Relaxed surfaces of ThAuN (P4/nmm)

Miller indices refer to the conventional cell with roughly a = 4.1 Å, c = 7.0 Å. A slab's termination, or an adsorbate's site, needn't be the most stable one. Unless it was free, the lattice is the bulk crystal's, which may come from another functional.

A (001) slab (4 Au, 4 N and 4 Th atoms), relaxed in r2SCAN:
12
Lattice="4.058 0 0 0 4.058 0 0 0 29.1326" pbc="T T F"
Au 3.044 3.044 7.94
Th 1.015 1.015 9.698
N 3.044 1.015 10.864
N 1.015 3.044 10.864
Th 3.044 3.044 12.026
Au 1.015 1.015 13.918
Au 3.044 3.044 15.214
Th 1.015 1.015 17.106
N 3.044 1.015 18.268
N 1.015 3.044 18.268
Th 3.044 3.044 19.434
Au 1.015 1.015 21.193
